Relaxed surfaces of Bi2AsSe2 (C2/m)

Miller indices refer to the conventional cell with roughly a = 11.1 Å, b = 4.1 Å, c = 13.1 Å, beta = 112.7°. A slab's termination, or an adsorbate's site, needn't be the most stable one. Unless it was free, the lattice is the bulk crystal's, which may come from another functional.

A (20-1) slab (6 As, 12 Bi and 12 Se atoms), relaxed in r2SCAN+rVV10:
30
Lattice="4.14 0 0 2.07 12.0718 0 0 0 28.6797" pbc="T T F"
Se 4.142 5.101 7.333
Bi 2.073 2.027 7.404
Bi 2.073 7.334 7.5
As 4.143 0.154 7.639
Se 4.143 9.349 7.625
Se 2.072 2.793 9.963
Bi 4.142 4.84 9.979
As 2.074 11.896 10.035
Se 2.072 7.046 10.142
Bi 4.144 10.036 10.298
Bi 4.139 1.723 12.767
Se 2.07 4.873 12.915
Bi 4.141 7.12 13.123
As 4.139 11.956 13.131
Se 2.071 9.12 13.243
Se 4.139 2.487 15.436
As 4.141 11.723 15.549
Bi 2.069 4.487 15.557
Se 4.14 6.734 15.765
Bi 2.071 9.884 15.913
Bi 2.066 1.571 18.382
Se 4.138 4.561 18.537
As 2.066 11.783 18.644
Bi 2.068 6.767 18.7
Se 4.138 8.814 18.717
As 2.067 11.453 21.041
Se 2.067 2.258 21.055
Bi 4.137 4.272 21.179
Se 2.067 6.506 21.347
Bi 4.137 9.58 21.276

A (20-3) slab (6 As, 12 Bi and 12 Se atoms), relaxed in r2SCAN+rVV10 with the first 10 atoms held:
30
Lattice="4.14 0 0 -2.07 16.7549 0 0 0 25.8144" pbc="T T F"
Se 0 4.737 11.234
Se 2.07 1.31 11.542
As 0 13.806 12.102
Bi 2.07 10.371 12.745
Bi 2.07 6.319 12.827
Bi 0 2.713 12.987
Bi 2.07 15.417 13.07
As 0 11.982 13.713
Se 0 7.723 14.273
Se 2.07 4.296 14.58
Se 2.07 8.596 7.251
Se 0 5.142 7.429
As 0 0.68 8.122
Bi 0 9.938 8.74
Bi 2.07 6.35 8.81
Bi 2.07 2.369 9.065
Bi 0 13.979 9.287
As 2.07 15.764 9.889
Se 2.07 11.626 10.276
Se 0 8.222 10.724
Se 2.07 0.811 15.09
Se 2.07 14.162 15.538
As 2.07 10.023 15.925
Bi 0 11.809 16.528
Bi 0 6.663 16.75
Bi 0 2.683 17.004
Bi 0 15.85 17.074
As 2.07 8.353 17.693
Se 2.07 3.89 18.385
Se 0 0.436 18.563

A (111) slab (6 As, 12 Bi and 12 Se atoms), relaxed in r2SCAN+rVV10 with the first 10 atoms held:
30
Lattice="5.9353 0 0 2.6387 13.3165 0 0 0 24.1563" pbc="T T F"
Bi 3.433 7.7 10.744
As 6.823 9.936 10.745
Se 2.734 4.067 11.196
Se 5.893 6.546 11.215
Bi 2.057 1.204 12.017
Bi 5.233 3.89 12.14
Se 4.036 11.865 12.941
Se 4.556 1.027 12.961
As 3.106 8.474 13.411
Bi 6.496 10.711 13.412
As 7.305 11.213 7.165
Bi 4.973 9.73 7.364
Se 7.537 8.834 7.466
Se 3.74 5.896 7.763
Bi 3.14 3.286 8.609
Bi 6.296 5.659 8.61
Se 5.918 2.998 9.092
Se 2.707 0.324 9.492
Bi 7.766 12.286 9.728
As 4.494 10.174 10.022
As 5.434 8.236 14.135
Bi 2.163 6.125 14.428
Se 4.583 4.77 14.664
Se 1.372 2.096 15.065
Bi 4.15 1.808 15.547
Bi 3.633 12.752 15.546
Se 6.189 12.515 16.394
Se 2.391 9.577 16.69
Bi 4.955 8.68 16.792
As 2.624 7.197 16.992

A (111) slab (6 As, 12 Bi and 12 Se atoms), relaxed in r2SCAN+rVV10 with the first 10 atoms held:
30
Lattice="5.9353 0 0 2.6387 13.3165 0 0 0 24.1563" pbc="T T F"
Bi 3.433 7.7 10.744
As 6.823 9.936 10.745
Se 2.734 4.067 11.196
Se 5.893 6.546 11.215
Bi 2.057 1.204 12.017
Bi 5.233 3.89 12.14
Se 4.036 11.865 12.941
Se 4.556 1.027 12.961
As 3.106 8.474 13.411
Bi 6.496 10.711 13.412
As 7.331 11.202 7.148
Bi 5.046 9.661 7.344
Se 7.618 8.822 7.451
Se 3.791 5.881 7.743
Bi 3.133 3.311 8.594
Bi 6.35 5.618 8.632
Se 5.889 2.989 9.169
Se 2.717 0.31 9.469
Bi 7.754 12.294 9.712
As 4.527 10.147 9.994
As 5.402 8.264 14.162
Bi 2.174 6.116 14.444
Se 4.573 4.784 14.687
Se 1.401 2.105 14.987
Bi 3.579 12.793 15.524
Bi 4.157 1.782 15.562
Se 6.138 12.53 16.413
Se 2.311 9.589 16.705
Bi 4.883 8.749 16.813
As 2.598 7.208 17.008

A (113) slab (8 As, 16 Bi and 16 Se atoms), relaxed in r2SCAN+rVV10:
40
Lattice="5.9353 0 0 -0.4088 18.0317 0 0 0 24.4006" pbc="T T F"
Se 0.639 4.204 7.087
As 1.896 12.14 7.398
Se 2.906 8.361 7.509
Bi 0.579 9.692 7.682
Bi 2.762 5.639 8.016
As 3.928 11.591 8.64
Bi 0.012 13.613 8.834
Bi 3.453 0.279 9.119
Se 2.841 15.578 9.184
Se 0.135 0.167 9.641
Bi 0.571 3.141 9.59
Se 3.898 3.487 9.874
Bi 4.964 7.127 10.38
Se 1.486 5.824 10.491
As 0.155 9.656 10.455
As 2.366 9.082 11.289
Se 0.973 12.906 11.322
Bi 3.512 11.609 11.389
Bi 1.611 15.698 11.625
Se 2.787 0.61 11.741
Se 4.094 15.264 12.66
Bi 5.27 0.175 12.775
Bi 3.369 4.265 13.012
Se -0.027 2.968 13.078
As 4.516 6.792 13.112
As 0.791 6.218 13.945
Se 5.395 10.05 13.909
Bi 1.917 8.747 14.02
Se 2.983 12.387 14.526
Bi 0.375 12.733 14.811
Se 0.811 15.706 14.76
Se 4.04 0.295 15.217
Bi 3.428 15.594 15.282
Bi 0.934 2.261 15.567
As 2.953 4.283 15.761
Bi 4.119 10.235 16.384
Bi 0.367 6.182 16.718
Se 3.975 7.512 16.891
As 4.986 3.733 17.003
Se 0.307 11.67 17.314

A (11-3) slab (8 As, 16 Bi and 16 Se atoms), relaxed in r2SCAN+rVV10:
40
Lattice="5.9353 0 0 2.7986 15.5888 0 0 0 24.9057" pbc="T T F"
Se 3.944 13.693 7.39
Se 5.519 3.886 7.558
Bi 0.403 0.702 7.696
As 4.566 10.207 7.946
Se 2.857 1.666 8.047
Bi 4.666 7.502 7.999
As 6.862 10.994 7.994
Bi 2.052 4.364 8.273
Se 1.399 7.455 8.504
Bi 6.359 13.637 8.606
Bi 2.763 10.304 10.105
Se 5.708 0.669 10.394
Bi 4.929 3.41 10.515
Se 4.246 6.529 10.639
As 3.007 12.967 10.773
Se 1.543 4.211 10.988
As 5.37 13.4 11.207
Bi 6.757 7.449 11.259
Bi 2.324 0.559 11.617
Se 5.684 9.954 11.601
Se 4.494 3.176 13.305
Bi 7.854 12.572 13.289
Bi 3.42 5.682 13.646
As 7.606 15.319 13.699
Se 2.7 8.919 13.918
As 1.235 0.163 14.133
Se 5.931 6.602 14.266
Bi 5.249 9.721 14.391
Se 4.47 12.462 14.512
Bi 1.48 2.827 14.801
Bi 6.618 15.082 16.3
Se 2.843 5.676 16.402
Bi 2.19 8.767 16.633
As 3.315 2.137 16.912
Bi 5.512 5.629 16.907
Se 7.32 11.464 16.859
As 5.612 2.924 16.959
Bi 3.839 12.428 17.21
Se 4.659 9.245 17.348
Se 3.098 15.027 17.516

A (114) slab (10 As, 20 Bi and 20 Se atoms), relaxed in r2SCAN+rVV10 with the first 18 atoms held:
50
Lattice="5.9353 0 0 1.0351 21.0764 0 0 0 25.2764" pbc="T T F"
As 0.888 4.876 10.74
Bi 4.824 16.837 11.143
Bi 2.005 7.394 11.216
Se 5.48 8.629 11.385
Se 5.484 19.599 11.671
Bi 3.024 20.834 11.84
Bi 6.14 11.391 11.913
As 3.106 2.276 12.316
Se 2.703 10.766 12.642
Se 0.881 14.281 12.634
As 5.379 1.694 12.96
Bi 0.561 4.213 13.436
Bi 3.38 13.655 13.363
Se 4.036 5.447 13.606
Se 4.04 16.418 13.891
Bi 4.696 8.209 14.134
Bi 1.58 17.652 14.061
As 2.697 20.171 14.537
Se 2.635 6.617 7.081
As 5.96 8.703 7.429
Bi 5.209 6.033 7.592
Bi 3.031 18.12 7.839
Se 5.456 17.176 8.221
Se 3.667 20.737 8.163
As 2.178 8.434 8.565
Bi 4.375 10.529 8.774
Bi 6.169 20.253 9.06
Se 5.849 1.785 9.301
Se 1.12 11.752 9.26
Bi 3.441 2.974 9.637
Bi 1.391 14.449 9.911
As 4.542 5.5 10.199
Se 4.041 14.038 10.429
Se 2.278 17.57 10.42
Se 5.479 11.009 14.847
Se 1.307 7.476 14.856
As 4.978 19.546 15.078
Bi 2.194 10.598 15.366
Bi 5.044 0.996 15.64
Se 2.636 2.185 15.976
Se 2.465 13.294 16.016
Bi 3.351 4.793 16.216
Bi 5.145 14.517 16.503
As 1.407 16.613 16.712
Se 5.852 4.31 17.113
Se 4.064 7.87 17.055
Bi 0.554 6.926 17.437
Bi 4.311 19.014 17.684
As 3.56 16.343 17.847
Se 0.949 18.43 18.196

A (023) slab (12 As, 24 Bi and 24 Se atoms), relaxed in r2SCAN+rVV10:
60
Lattice="11.1252 0 0 0.5046 13.566 0 0 0 26.202" pbc="T T F"
Se 9.977 5.028 7.259
Bi 1.504 4.879 7.728
Se 1.551 7.62 8.02
As 6.626 3.134 8.095
Bi 10.009 7.609 8.241
As 4.402 2.355 8.407
Se 4.505 6.239 8.941
Se 10.082 10.746 8.881
Bi 1.565 11.35 9.181
Bi 7.064 5.536 9.394
Bi 8.372 1.633 9.63
Se 7.111 9.235 9.73
Se 0.714 0.338 9.899
Bi 4.515 8.75 9.982
As 1.076 3.797 10.297
As 9.729 3.901 10.573
Bi 7.011 11.939 10.769
Se 4.385 11.992 10.787
Bi 3.871 2.041 10.994
Se 10.125 7.109 10.958
Bi 1.803 6.283 11.368
Bi 9.963 9.846 11.559
Se 6.508 1.293 11.662
Se 1.565 10.164 11.658
As 4.292 4.589 12.149
As 6.715 4.817 12.058
Bi 1.606 13.189 12.581
Se 4.57 8.099 12.694
Se 10.039 12.867 12.798
Bi 7.247 7.359 13.009
Bi 9.44 3.064 13.193
Se 7.153 11.122 13.404
Se 0.992 2.324 13.508
Bi 4.461 10.8 13.621
As 9.973 5.606 14.144
As 1.271 5.834 14.053
Se 3.998 0.259 14.544
Se 10.179 9.13 14.54
Bi 6.725 0.577 14.643
Bi 3.759 4.14 14.834
Se 6.562 3.315 15.244
Bi 1.691 8.382 15.208
Se 1.682 11.997 15.415
Bi 10.181 12.05 15.433
As 6.959 6.522 15.629
As 4.486 6.626 15.905
Bi 1.048 1.673 16.22
Se 4.848 10.085 16.303
Se 9.577 1.188 16.472
Bi 8.316 8.79 16.572
Bi 9.624 4.887 16.808
Bi 4.502 12.639 17.021
Se 1.058 4.184 17.261
Se 7.11 13.243 17.321
As 1.161 8.068 17.795
Bi 6.679 2.814 17.961
As 10.061 7.29 18.107
Se 4.011 2.803 18.182
Bi 4.058 5.544 18.474
Se 6.711 5.395 18.943

A (023) slab (12 As, 24 Bi and 24 Se atoms), relaxed in r2SCAN+rVV10:
60
Lattice="11.1252 0 0 0.5046 13.566 0 0 0 26.202" pbc="T T F"
Se 10.035 4.99 7.277
Bi 1.574 4.87 7.77
As 6.644 3.132 8.085
Se 1.561 7.613 8.053
Bi 10.014 7.566 8.235
As 4.424 2.355 8.401
Se 4.532 6.259 8.916
Se 10.095 10.734 8.873
Bi 1.58 11.346 9.178
Bi 7.085 5.531 9.386
Bi 8.387 1.629 9.626
Se 7.111 9.245 9.738
Se 0.714 0.337 9.885
Bi 4.511 8.763 9.981
As 1.111 3.811 10.338
As 9.751 3.887 10.575
Bi 7.027 11.939 10.787
Se 4.395 11.99 10.797
Bi 3.894 2.048 10.999
Se 10.115 7.108 10.963
Bi 1.769 6.315 11.393
Bi 9.953 9.86 11.541
Se 6.527 1.298 11.664
Se 1.564 10.169 11.657
As 6.724 4.82 12.047
As 4.301 4.606 12.129
Bi 1.618 13.189 12.569
Se 4.564 8.104 12.689
Se 10.045 12.864 12.78
Bi 7.243 7.361 13.003
Bi 9.445 3.062 13.199
Se 7.148 11.125 13.422
Se 0.998 2.319 13.513
Bi 4.449 10.8 13.633
As 1.262 5.817 14.072
As 9.964 5.603 14.155
Se 3.999 0.254 14.545
Se 10.161 9.125 14.538
Bi 6.735 0.563 14.661
Bi 3.793 4.108 14.809
Se 6.573 3.315 15.239
Bi 1.669 8.375 15.203
Se 1.672 11.999 15.405
Bi 10.165 12.05 15.415
As 6.937 6.536 15.626
As 4.452 6.612 15.864
Bi 1.051 1.66 16.221
Se 4.848 10.086 16.317
Se 9.577 1.178 16.464
Bi 8.301 8.794 16.575
Bi 9.603 4.892 16.816
Bi 4.487 12.643 17.024
Se 1.03 4.164 17.286
Se 7.098 13.255 17.329
As 1.138 8.068 17.801
Bi 6.674 2.857 17.967
Se 4.001 2.81 18.149
As 10.044 7.291 18.117
Bi 3.989 5.553 18.432
Se 6.652 5.433 18.925

A (313) slab (12 As, 24 Bi and 24 Se atoms), relaxed in r2SCAN+rVV10 with the first 26 atoms held:
60
Lattice="8.337 0 0 -2.4606 17.0522 0 0 0 27.2112" pbc="T T F"
Bi 4.5 5.809 11.381
As 2.688 8.672 11.383
Bi 4.257 15.138 11.549
Bi 4.753 1.393 11.754
As 6.323 7.859 11.921
Bi 4.511 10.722 11.923
Se 8.228 0.675 12.134
Se 6.251 3.829 12.166
Se -0.324 10.749 13.091
Se 6.036 13.903 13.124
Bi 1.416 3.856 13.335
As -0.396 6.719 13.336
Bi 1.173 13.185 13.503
Bi -0.791 16.493 13.708
As 3.239 5.906 13.875
Bi 1.427 8.769 13.876
Se 3.167 1.876 14.12
Se 2.683 15.774 14.088
Se 4.929 8.797 15.045
Se 2.953 11.951 15.077
Bi 6.669 1.903 15.288
As 4.857 4.767 15.29
Bi 6.427 11.232 15.457
Bi 4.462 14.54 15.662
As 0.155 3.954 15.829
Bi 6.68 6.817 15.83
Se 0.44 16.807 7.322
Bi 4.219 1.998 7.94
Se 5.966 5.094 8.462
Se 6.223 0.849 9.267
Se 5.945 14.426 9.389
Bi -0.743 7.638 9.516
As 5.701 10.341 9.474
Bi -1.156 16.814 9.521
As 1.327 9.555 9.624
Bi 7.688 3.636 9.782
Se 2.93 2.728 10.252
Se 1.094 5.753 10.251
Bi -0.456 11.59 10.375
Se 2.784 12.694 11.114
Se 0.745 15.922 11.322
Se -0.391 13.788 16.034
Se -2.397 16.997 16.168
Se -0.062 9.942 17.01
As 1.867 2.802 17.064
Se 1.758 6.814 17.077
Bi 3.659 0.068 17.28
Bi 3.478 8.973 17.437
Bi 1.384 12.675 17.73
As 5.562 2.024 17.848
Bi 3.569 4.965 17.753
Se 4.93 11.775 17.897
Se 2.823 15.074 18.137
Bi -2.275 15.974 18.745
Se 5.272 7.71 18.822
Bi -1.495 10.563 19.289
As 6.944 1.068 19.595
Bi 0.948 2.561 19.623
As 2.393 0.18 19.781
Se -0.21 12.897 19.926

A (311) slab (10 As, 20 Bi and 20 Se atoms), relaxed in r2SCAN+rVV10:
50
Lattice="8.337 0 0 -0.291 13.7154 0 0 0 26.2148" pbc="T T F"
Se 3.01 4.78 7.198
Bi 1.583 2.354 7.409
Se 0.116 13.159 7.504
Bi 4.683 8.101 7.717
As 6.545 10.227 7.732
Se 6.366 6.344 8.741
Se 3.353 1.304 9.052
Bi 4.739 4.112 9.082
Se 5.19 11.597 9.291
Bi 6.846 0.459 9.423
Se 0.01 3.178 9.49
As 8.006 9.543 9.521
Bi 1.301 11.817 9.545
Bi 1.329 6.844 9.859
As 3.236 8.849 9.963
Se 3.149 4.954 11.19
Bi 1.865 2.405 11.383
Se -0.115 13.38 11.395
Se 5.296 1.686 11.609
As 4.814 8.154 11.659
Bi 6.185 10.56 11.694
Bi 6.744 5.552 12.165
As 0.21 7.636 12.287
Bi 3.691 12.616 12.258
Se 1.796 10.608 12.84
Se 0.133 3.672 13.375
As 1.719 6.644 13.927
Bi 6.574 1.664 13.957
Bi 3.522 8.728 14.05
Bi 4.081 3.72 14.521
As 5.452 6.126 14.556
Se 4.97 12.594 14.606
Se 2.044 0.9 14.82
Bi 0.064 11.875 14.831
Se 7.117 9.326 15.025
As 7.03 5.431 16.251
Bi 0.6 7.436 16.356
Bi 0.627 2.463 16.669
As 2.26 4.737 16.694
Se 1.919 11.102 16.725
Bi 3.711 0.105 16.792
Se 5.076 2.683 16.923
Bi 5.527 10.168 17.132
Se 6.913 12.976 17.163
Se 3.9 7.936 17.474
As 3.721 4.053 18.483
Bi 5.583 6.179 18.498
Se 1.813 1.121 18.71
Bi 0.346 11.926 18.805
Se 7.256 9.5 19.017

A (311) slab (16 As, 32 Bi and 32 Se atoms), relaxed in r2SCAN+rVV10:
80
Lattice="8.337 0 0 -0.291 13.7154 0 0 0 33.5021" pbc="T T F"
Se 3.02 4.698 7.238
Bi 1.537 2.309 7.527
As 6.507 10.141 7.629
Se -0.088 13.181 7.583
Bi 4.702 7.971 7.669
Se 6.395 6.243 8.753
Se 3.315 1.223 9.144
Bi 4.764 4.039 9.109
Se 5.154 11.515 9.268
As 8.012 9.449 9.365
Bi 6.744 0.414 9.545
Bi 1.233 11.726 9.478
Se -0.03 3.128 9.607
Bi 1.376 6.617 9.865
As 3.223 8.707 9.902
Se 3.157 4.887 11.21
Se -0.137 13.323 11.438
Bi 1.845 2.326 11.5
As 4.835 8.054 11.59
Bi 6.248 10.436 11.557
Se 5.255 1.818 11.886
Bi 3.7 12.626 12.087
Bi 6.697 5.397 12.295
As 0.212 7.465 12.262
Se 1.88 10.536 12.589
Se 0.124 3.614 13.505
Bi 6.849 1.284 13.956
As 1.743 6.694 13.991
Bi 3.577 8.772 13.953
Se 5.1 12.342 14.345
Se 2.001 0.746 14.515
Bi 3.554 4.092 14.729
As 5.424 6.176 14.676
Bi 0.261 11.808 14.665
Se 7.161 9.299 14.861
Se 5.376 2.409 16.011
Bi 0.472 7.656 16.298
As 7.026 5.507 16.377
Bi 3.461 13.67 16.352
Se 2.024 11.044 16.537
Se 7.037 13.006 16.966
As 2.326 4.828 17.125
Bi 5.6 10.38 17.15
Bi 0.543 2.679 17.204
Se 3.976 7.925 17.491
Se 2.191 1.036 18.641
As 3.928 4.158 18.826
Bi 5.798 6.243 18.773
Bi 0.463 12.242 18.837
Se 7.351 9.589 18.987
Se 3.96 11.708 19.157
Bi 5.775 1.563 19.549
As 7.608 3.641 19.511
Bi 2.502 9.05 19.546
Se 0.891 6.72 19.997
Se 7.181 13.514 20.913
As 0.803 2.869 21.24
Bi 2.655 4.938 21.207
Bi 5.361 11.424 21.415
Se 4.097 8.516 21.616
As 4.517 2.281 21.912
Bi 2.813 13.614 21.945
Bi 7.507 8.008 22.002
Se 0.861 10.727 22.064
Se 6.195 5.448 22.292
As 6.129 1.628 23.6
Bi 7.976 3.717 23.637
Se 1.045 7.207 23.895
Bi 2.608 9.921 23.958
Bi 7.828 12.324 24.024
As 1.34 0.886 24.137
Se 3.907 12.535 24.234
Bi 4.588 6.296 24.393
Se 6.037 9.111 24.358
Se 2.957 4.092 24.749
Bi 4.65 2.363 25.833
As 2.844 0.193 25.873
Se 0.812 10.869 25.919
Bi 7.815 8.026 25.975
Se 6.332 5.637 26.264

A (116) slab (28 As, 56 Bi and 56 Se atoms), relaxed in r2SCAN+rVV10 with the first 52 atoms held:
140
Lattice="11.8705 0 0 -2.0125 27.7972 0 0 0 26.2448" pbc="T T F"
Bi 3.092 16.224 11.113
Bi 9.027 16.224 11.113
Bi 1.777 21.723 11.223
Bi 7.712 21.723 11.223
Bi 3.448 8.894 11.469
Bi 9.384 8.894 11.469
As 4.55 3.666 11.738
As 10.485 3.666 11.738
Se -0.344 15.49 11.733
Se 5.591 15.49 11.733
Se 0.989 10.086 11.834
Se 6.924 10.086 11.834
Se 2.436 24.365 12.185
Se 8.371 24.365 12.185
As 0.888 2.988 12.281
As 6.823 2.988 12.281
Se 3.769 18.961 12.286
Se 9.704 18.961 12.286
Bi -0.024 25.557 12.549
Bi 5.912 25.557 12.549
Bi 1.648 12.728 12.796
Bi 7.584 12.728 12.796
Bi 0.333 18.227 12.906
Bi 6.268 18.227 12.906
Bi 2.005 5.398 13.153
Bi 7.94 5.398 13.153
As 3.106 0.17 13.422
As 9.041 0.17 13.422
Se 4.147 11.994 13.416
Se 10.083 11.994 13.416
Se -0.455 6.59 13.518
Se 5.48 6.59 13.518
Se 0.992 20.87 13.869
Se 6.928 20.87 13.869
Se 2.325 15.465 13.97
Se 8.26 15.465 13.97
As 3.367 27.29 13.964
As 9.302 27.29 13.964
Bi -1.467 22.061 14.233
Bi 4.468 22.061 14.233
Bi 0.204 9.232 14.48
Bi 6.14 9.232 14.48
Bi 4.824 14.731 14.59
Bi 10.759 14.731 14.59
Bi 0.561 1.903 14.837
Bi 6.496 1.903 14.837
Se 2.703 8.499 15.1
Se 8.639 8.499 15.1
As -0.351 24.472 15.105
As 5.585 24.472 15.105
Se 4.036 3.094 15.201
Se 9.971 3.094 15.201
As 5.005 13.782 7.464
Se 3.964 1.988 7.591
Se 9.897 1.984 7.597
As 7.516 10.486 7.686
Bi -0.269 8.498 7.794
Bi 5.525 8.468 7.793
As 1.49 10.688 7.873
Bi 0.474 1.257 7.965
Bi 6.411 1.261 7.96
Bi -0.029 23.334 8.115
Bi 5.895 23.476 8.19
Se 2.452 22.445 8.409
Se 8.369 22.519 8.408
Se 9.905 16.925 8.515
Se 3.947 17.119 8.48
Se 1.296 3.696 8.729
Se 7.232 3.699 8.731
Bi 6.322 15.643 8.669
Se 0.606 25.914 8.74
Se 6.599 25.999 8.81
As 9.605 10.091 8.957
As 3.64 10.196 9.037
Bi 0.353 15.163 9.024
Bi 4.707 4.63 9.108
Bi 10.646 4.637 9.109
Bi 5.95 12.134 9.369
Bi 10.331 19.518 9.408
Bi 4.37 19.587 9.634
Bi -0.244 12.129 9.704
Bi 3.067 25.313 9.674
Bi 9.063 25.302 9.706
Se 6.986 19.111 10.021
Se 2.564 13.594 10.115
Se 8.51 13.577 10.07
As -0.13 7.117 10.164
As 5.784 7.114 10.172
Se 0.996 19.016 10.15
Se 5.82 0.107 10.498
Se 11.765 0.118 10.512
As 2.204 6.557 10.578
As 8.129 6.561 10.569
Se -0.776 22.494 10.591
Se 5.175 22.575 10.679
Bi 3.305 1.341 10.868
Bi 9.243 1.339 10.868
Se 6.786 11.973 15.527
Se 5.314 17.541 15.469
As 1.985 23.893 15.499
Se 0.904 11.99 15.55
As 7.884 23.827 15.554
Se -0.552 17.417 15.851
Bi 4.976 5.726 16.127
Bi 10.926 5.721 16.134
Bi 7.918 18.408 16.148
Bi 2.161 18.967 16.338
Bi 9.246 11.349 16.458
Bi 3.411 11.355 16.458
Se 1.463 4.899 16.577
Se 7.4 4.932 16.592
Bi 9.055 26.344 16.602
Bi 3.131 26.373 16.593
As 4.402 20.773 16.786
As 10.287 20.769 16.782
Se 0.591 27.278 16.901
Se 6.52 27.263 16.905
Bi 1.675 15.263 17.132
Se 9.997 14.038 17.203
Se -0.511 8.44 17.269
Se 5.426 8.432 17.274
Se 4.089 13.929 17.302
Bi 3.4 1.938 17.673
Bi 9.332 1.928 17.665
Bi 2.103 8.037 17.773
Bi 8.03 7.992 17.762
As 6.505 20.144 17.891
As 0.542 20.47 17.974
Bi 7.244 22.86 18.011
Bi 1.386 23.105 18.015
Se 5.847 1.145 18.064
Se 11.774 1.114 18.054
Bi 8.577 16.127 18.257
As -1.014 17.652 18.334
Se 9.858 22.43 18.443
As 2.774 17.356 18.473
Se 3.934 22.355 18.507
Se 2.394 10.486 18.81
Se 8.307 10.467 18.81
As 0.743 16.423 19.499

A (110) slab (6 As, 12 Bi and 12 Se atoms), relaxed in r2SCAN+rVV10 with the first 10 atoms held:
30
Lattice="5.9353 0 0 1.1949 12.1896 0 0 0 25.4008" pbc="T T F"
Se 5.893 8.552 11.069
Se 2.841 1.953 11.189
Se 2.734 6.172 11.765
Bi 5.301 0.984 11.972
As 3.106 11.032 12.616
Bi 5.233 6.275 12.72
Bi 2.057 3.668 13.377
As 5.379 11.102 13.481
Bi 1.989 8.959 14.125
Se 4.556 3.771 14.332
Se 3.961 2.572 7.246
Se 6.011 9.699 7.21
Se 3.711 6.802 7.935
Bi 0.397 2.075 8.27
Bi 6.225 7.364 8.598
As 4.882 11.317 8.554
Bi 3.439 4.395 9.331
As 6.994 11.845 9.652
Se 6.056 4.149 10.169
Bi 3.415 9.597 10.246
Se 4.501 7.91 14.947
Se 1.468 1.427 15.129
Bi 4.045 0.377 15.847
Se 1.41 5.38 16.081
As 1.572 10.491 16.418
Bi 4.229 5.344 16.572
Bi 1.223 2.976 17.37
As 3.716 10.993 17.637
Bi 5.583 9.003 17.737
Se 3.791 3.038 18.149

A (314) slab (12 As, 24 Bi and 24 Se atoms), relaxed in r2SCAN+rVV10 with the first 25 atoms held:
60
Lattice="8.337 0 0 0.6231 19.105 0 0 0 27.2455" pbc="T T F"
As 3.239 4.749 11.465
Se 6.036 12.781 11.535
Bi 1.427 7.597 11.759
Bi 1.173 12.027 11.839
Bi 7.546 15.297 12.382
Bi 6.669 0.622 12.462
Se 2.683 14.543 12.685
As 4.857 3.47 12.756
Se 4.929 7.504 12.924
Se 0.706 17.678 13.04
As 0.155 2.607 13.208
Se 2.953 10.639 13.279
Bi 6.68 5.455 13.503
Bi 6.427 9.885 13.583
Bi 4.462 13.155 14.125
Bi 4.209 17.585 14.205
Se 7.936 12.401 14.429
As 1.774 1.328 14.5
Se 1.846 5.362 14.668
Se 5.96 15.535 14.784
As 5.409 0.464 14.952
Se 8.206 8.496 15.023
Bi 3.597 3.312 15.247
Bi 3.343 7.743 15.327
Bi 1.379 11.012 15.869
Bi 7.197 7.307 7.376
As 1.322 8.651 7.425
As 5.843 9.747 7.405
Se 5.955 13.993 7.716
Bi 8.173 10.817 8.436
Bi 7.259 16.425 8.618
Bi 4.195 5.516 8.983
As 2.71 7.894 9.302
Se 2.869 11.738 9.266
Se 8.723 19.019 9.272
Bi 4.388 14.091 9.821
Se 0.77 14.979 9.802
As 6.302 7.057 9.942
Bi 4.677 9.843 9.981
Bi 2.168 17.689 10.645
Bi 1.467 2.644 10.708
Se 5.736 16.708 10.903
As 7.935 5.589 10.99
Se 8.094 9.648 10.954
Se 3.253 0.716 11.164
Bi 1.272 15.121 15.246
Se 4.937 10.257 15.941
As 2.089 17.464 16.3
As 7.902 18.353 16.316
Se 7.026 3.319 16.436
Se 2.908 13.454 16.53
Se 5.217 6.327 16.664
Bi 0.506 1.462 16.996
Bi 0.454 5.41 17.089
Bi 6.829 9.18 17.728
Se 1.931 8.098 17.846
Se 8.11 11.493 18.065
Se 2.272 3.949 18.225
Bi 3.926 6.781 19.04
Se 5.217 9.002 19.876
